Relaxed structures: P-6m2 TaN(11-20) on P42/n Nb3Si(110)

5 cells of TaN(11-20) on 1 of Nb3Si(110), with [1-100] along [001]; the film is strained by +2.3% and +0.2% in the plane and −0.4% along its normal. The learned potential PET-MAD placed the film on the substrate, for up to three pairs of terminations. DFT then relaxed up to 6 Å on each side of the interface, with the rest of the substrate held and the rest of the film rigid, and the same atoms of each slab alone.

The strained slab of P-6m2 TaN(11-20) alone (40 N and 40 Ta atoms), relaxed in r2SCAN+rVV10:
80
Lattice="5.1921 0 0 0 14.4341 0 0 0 23.04" pbc="T T F"
Ta 2.807 0.74 6.533
Ta 2.807 3.627 6.533
Ta 2.807 6.514 6.533
Ta 2.807 9.4 6.533
Ta 2.807 12.287 6.533
N 1.338 2.183 6.595
N 1.338 5.07 6.595
N 1.338 7.957 6.595
N 1.338 10.844 6.595
N 1.338 13.73 6.595
Ta 0.346 0.74 7.851
N 3.822 2.183 7.858
Ta 0.346 3.627 7.851
N 3.822 5.07 7.858
Ta 0.346 6.513 7.851
N 3.822 7.957 7.858
Ta 0.346 9.4 7.851
N 3.822 10.844 7.858
Ta 0.346 12.287 7.851
N 3.822 13.73 7.858
Ta 2.933 0.74 9.346
Ta 2.932 3.627 9.346
Ta 2.933 6.513 9.346
Ta 2.933 9.4 9.346
Ta 2.933 12.287 9.346
N 1.189 2.183 9.351
N 1.189 5.07 9.351
N 1.189 7.957 9.351
N 1.189 10.844 9.351
N 1.189 13.73 9.351
Ta 0.33 0.74 10.789
N 3.799 2.183 10.803
Ta 0.33 3.626 10.789
N 3.799 5.07 10.803
Ta 0.33 6.513 10.789
N 3.799 7.957 10.803
Ta 0.33 9.4 10.789
N 3.799 10.844 10.803
Ta 0.33 12.287 10.789
N 3.799 13.73 10.803
N 1.208 2.182 12.248
N 1.208 5.069 12.248
N 1.208 7.956 12.248
N 1.208 10.843 12.248
N 1.208 13.729 12.248
Ta 2.922 0.74 12.255
Ta 2.922 3.627 12.255
Ta 2.922 6.514 12.255
Ta 2.922 9.401 12.255
Ta 2.922 12.288 12.255
Ta 0.328 0.739 13.698
N 3.789 2.182 13.679
Ta 0.328 3.626 13.698
N 3.789 5.069 13.679
Ta 0.328 6.513 13.698
N 3.789 7.955 13.679
Ta 0.328 9.399 13.698
N 3.789 10.842 13.679
Ta 0.328 12.286 13.698
N 3.789 13.729 13.679
Ta 2.937 0.742 15.207
N 1.207 2.182 15.193
Ta 2.937 3.628 15.207
N 1.207 5.068 15.193
Ta 2.937 6.515 15.207
N 1.207 7.955 15.193
Ta 2.937 9.402 15.207
N 1.207 10.842 15.193
Ta 2.937 12.289 15.207
N 1.207 13.729 15.193
Ta 0.186 0.741 16.509
N 3.897 2.183 16.472
Ta 0.186 3.628 16.509
N 3.897 5.07 16.472
Ta 0.186 6.515 16.509
N 3.897 7.957 16.472
Ta 0.186 9.402 16.509
N 3.897 10.844 16.472
Ta 0.186 12.289 16.509
N 3.897 13.73 16.472

The interface (40 N, 48 Nb, 16 Si and 40 Ta atoms), relaxed in r2SCAN+rVV10:
144
Lattice="5.1921 0 0 0 14.4341 0 0 0 38.4" pbc="T T F"
Nb 0.123 3.863 6.972
Nb 2.473 11.079 6.971
Nb 4.086 1.299 7.147
Si 1.496 1.693 7.118
Nb 3.71 8.514 7.142
Si 1.108 8.906 7.119
Nb 1.39 6.331 7.379
Nb 1.211 13.554 7.385
Si 3.999 5.987 7.678
Si 3.793 13.201 7.679
Nb 2.742 3.718 8.291
Nb 5.059 10.935 8.292
Nb 2.709 0.726 9.437
Nb 5.08 7.944 9.438
Nb 0.21 2.287 9.538
Nb 2.39 9.506 9.536
Nb 0.13 4.952 9.741
Nb 2.467 12.169 9.741
Nb 2.647 6.508 9.834
Nb 5.142 13.725 9.836
Nb 2.77 3.521 10.977
Nb 5.018 10.739 10.977
Si 4.048 1.281 11.566
Si 3.74 8.498 11.566
Si 1.452 5.53 11.971
Si 1.144 12.748 11.971
Nb 1.42 0.936 12.082
Nb 1.176 8.153 12.082
Nb 4.016 6.046 12.316
Nb 3.773 13.264 12.316
Nb 0.075 3.438 12.558
Nb 2.521 10.655 12.558
Nb 2.521 3.779 13.947
Nb 0.075 10.996 13.947
Nb 3.773 1.171 14.188
Nb 4.016 8.388 14.188
Nb 1.176 6.281 14.423
Nb 1.42 13.498 14.423
Si 1.144 1.687 14.533
Si 1.452 8.904 14.533
Si 4.071 13.133 14.92
Si 3.758 5.955 14.962
Nb 4.946 3.675 15.529
Nb 2.802 10.894 15.561
Nb 5.109 0.7 16.703
Nb 2.252 4.8 16.747
Nb 2.677 7.898 16.745
Nb 2.323 2.25 16.822
Nb 0.217 9.39 16.893
Nb 0.276 12.033 16.866
Nb 2.679 13.811 16.919
Nb 5.084 6.48 17.17
Nb 4.753 3.536 18.229
Nb 2.924 10.619 18.262
Si 3.7 1.276 18.823
Nb 2.784 5.855 19.04
Si 4.054 8.333 19.005
Si 1.712 12.785 19.015
Nb 4.36 13.201 19.103
Nb 1.812 3.438 19.642
Nb 1.417 8.12 19.622
Nb 1.198 0.773 19.733
Si 0.181 5.644 19.672
Nb 0.538 10.689 19.869
Ta 3.925 3.821 21.312
Ta 3.738 0.877 21.39
N 2.301 5.156 21.38
Ta 3.738 6.752 21.418
Ta 3.593 9.59 21.359
Ta 3.503 12.449 21.426
N 2.146 2.304 21.452
N 1.923 10.995 21.498
N 2.046 13.991 21.5
N 2.077 8.124 21.567
Ta 1.262 3.795 22.736
Ta 1.161 0.917 22.797
N 4.679 2.357 22.777
N 4.703 5.249 22.801
Ta 1.186 6.675 22.762
N 4.612 8.161 22.824
Ta 1.086 9.577 22.801
N 4.534 11.03 22.827
Ta 1.056 12.47 22.774
N 4.567 13.882 22.822
Ta 3.802 3.801 24.245
N 2.05 5.242 24.242
Ta 3.75 0.917 24.281
N 2.043 2.365 24.256
Ta 3.762 6.687 24.273
N 1.999 8.117 24.273
Ta 3.717 9.578 24.277
N 1.961 11.024 24.271
Ta 3.697 12.461 24.29
N 1.982 13.903 24.277
Ta 1.149 0.917 25.718
N 4.625 2.364 25.719
Ta 1.169 3.802 25.7
N 4.627 5.242 25.717
Ta 1.155 6.683 25.708
N 4.607 8.128 25.726
Ta 1.134 9.573 25.719
N 4.591 11.018 25.729
Ta 1.126 12.463 25.715
N 4.602 13.906 25.73
Ta 3.735 0.915 27.18
N 2.021 2.357 27.173
Ta 3.735 3.802 27.18
N 2.021 5.244 27.173
Ta 3.735 6.689 27.18
N 2.021 8.13 27.173
Ta 3.735 9.575 27.18
N 2.021 11.017 27.173
Ta 3.735 12.462 27.18
N 2.021 13.904 27.173
Ta 1.141 0.914 28.623
N 4.602 2.356 28.604
Ta 1.141 3.8 28.623
N 4.602 5.243 28.604
Ta 1.141 6.687 28.623
N 4.602 8.13 28.604
Ta 1.141 9.574 28.623
N 4.602 11.017 28.604
Ta 1.141 12.461 28.623
N 4.602 13.904 28.604
Ta 3.75 0.916 30.132
N 2.02 2.356 30.118
Ta 3.75 3.803 30.132
N 2.02 5.243 30.118
Ta 3.75 6.69 30.132
N 2.02 8.13 30.118
Ta 3.75 9.577 30.132
N 2.02 11.017 30.118
Ta 3.75 12.464 30.132
N 2.02 13.903 30.118
Ta 0.998 0.916 31.434
N 4.71 2.358 31.397
Ta 0.998 3.803 31.434
N 4.71 5.245 31.397
Ta 0.998 6.689 31.434
N 4.71 8.131 31.397
Ta 0.998 9.576 31.434
N 4.71 11.018 31.397
Ta 0.998 12.463 31.434
N 4.71 13.905 31.397

The interface (40 N, 48 Nb, 16 Si and 40 Ta atoms), relaxed in r2SCAN+rVV10:
144
Lattice="5.1921 0 0 0 14.4341 0 0 0 38.4" pbc="T T F"
Nb 2.6 0.863 6.936
Nb 5.186 8.086 6.932
Nb 0.087 2.434 7.012
Nb 2.512 9.65 7.011
Nb 0.025 4.917 7.201
Nb 2.568 12.13 7.198
Nb 2.709 6.767 7.252
Nb 5.082 13.981 7.251
Nb 2.697 3.592 8.059
Nb 5.097 10.808 8.057
Si 3.975 1.426 8.975
Si 3.818 8.645 8.976
Si 1.475 5.557 9.281
Si 1.125 12.776 9.28
Nb 1.386 0.982 9.384
Nb 1.214 8.199 9.384
Nb 4.025 6.144 9.577
Nb 3.769 13.36 9.577
Nb 0.043 3.501 9.903
Nb 2.552 10.717 9.903
Nb 2.533 3.777 11.214
Nb 0.064 10.994 11.216
Nb 3.772 1.168 11.551
Nb 4.019 8.384 11.553
Nb 1.176 6.281 11.729
Nb 1.42 13.498 11.729
Si 1.144 1.687 11.84
Si 1.452 8.904 11.84
Si 3.74 5.936 12.245
Si 4.048 13.153 12.245
Nb 5.02 3.697 12.856
Nb 2.768 10.914 12.856
Nb 5.117 0.695 13.997
Nb 2.671 7.912 13.997
Nb 2.424 2.298 14.079
Nb 0.172 9.515 14.079
Nb 2.424 4.919 14.256
Nb 5.117 6.522 14.338
Nb 0.172 12.136 14.256
Nb 2.671 13.739 14.338
Nb 5.036 3.532 15.397
Nb 2.782 10.745 15.448
Si 4.04 8.486 16.084
Si 3.824 1.249 16.188
Si 1.464 12.748 16.524
Si 1.09 5.524 16.595
Nb 1.418 8.085 16.553
Nb 2.495 3.387 16.707
Nb 1.233 0.888 16.766
Nb 3.717 6.05 16.899
Nb 0.111 10.622 16.977
Nb 4.014 13.237 16.953
Nb 5.054 3.598 18.185
Nb 2.578 10.954 18.369
Nb 3.881 8.418 18.699
Nb 3.635 1.13 18.884
Si 1.213 8.926 18.905
Nb 2.46 3.889 19.119
Nb 1.177 13.357 19.108
Nb 1.372 6.48 19.154
Si 4.08 5.886 19.485
Si 3.796 13.015 19.553
Si 1.031 1.554 19.691
Nb 5.139 10.807 20.017
Ta 2.65 8.672 21.338
Ta 2.678 11.586 21.436
Ta 2.697 0.021 21.469
Ta 2.728 2.853 21.542
N 1.161 7.168 21.486
N 1.11 13.024 21.496
N 1.106 1.472 21.574
N 1.168 4.262 21.632
Ta 2.677 5.711 21.565
N 1.093 10.143 21.603
Ta 0.183 5.756 22.811
N 3.637 7.244 22.819
Ta 0.148 8.651 22.778
N 3.678 1.407 22.894
Ta 0.206 2.89 22.886
N 3.679 4.301 22.91
N 3.61 10.095 22.858
Ta 0.146 11.554 22.879
N 3.634 13.006 22.876
Ta 0.183 14.429 22.852
N 1.018 7.216 24.306
Ta 2.76 8.659 24.305
N 1.019 10.091 24.329
Ta 2.76 11.539 24.341
N 1.028 12.991 24.336
N 1.037 1.432 24.352
Ta 2.778 2.874 24.374
N 1.036 4.329 24.366
Ta 2.765 5.772 24.364
Ta 2.768 14.425 24.353
N 3.642 1.433 25.807
Ta 0.175 2.88 25.798
N 3.64 4.327 25.806
Ta 0.171 5.772 25.779
N 3.633 7.22 25.783
Ta 0.167 8.654 25.765
N 3.629 10.089 25.787
Ta 0.168 11.537 25.785
N 3.634 12.983 25.799
Ta 0.171 14.425 25.787
N 1.046 1.436 27.245
N 1.046 4.323 27.245
N 1.046 7.209 27.245
N 1.046 10.096 27.245
N 1.046 12.983 27.245
Ta 2.76 2.881 27.251
Ta 2.76 5.768 27.251
Ta 2.76 8.654 27.251
Ta 2.76 11.541 27.251
Ta 2.76 14.428 27.251
N 3.627 1.435 28.675
Ta 0.166 2.879 28.694
N 3.627 4.322 28.675
Ta 0.166 5.766 28.694
N 3.627 7.209 28.675
Ta 0.166 8.653 28.694
N 3.627 10.096 28.675
Ta 0.166 11.54 28.694
N 3.627 12.983 28.675
Ta 0.166 14.427 28.694
N 1.045 1.435 30.19
Ta 2.775 2.882 30.204
N 1.045 4.322 30.19
Ta 2.775 5.769 30.204
N 1.045 7.209 30.19
Ta 2.775 8.656 30.204
N 1.045 10.096 30.19
Ta 2.775 11.543 30.204
N 1.045 12.982 30.19
Ta 2.775 14.429 30.204
N 3.735 1.437 31.468
Ta 0.024 2.882 31.506
N 3.735 4.324 31.468
Ta 0.024 5.769 31.506
N 3.735 7.21 31.468
Ta 0.024 8.655 31.506
N 3.735 10.097 31.468
Ta 0.024 11.542 31.506
N 3.735 12.984 31.468
Ta 0.024 14.429 31.506
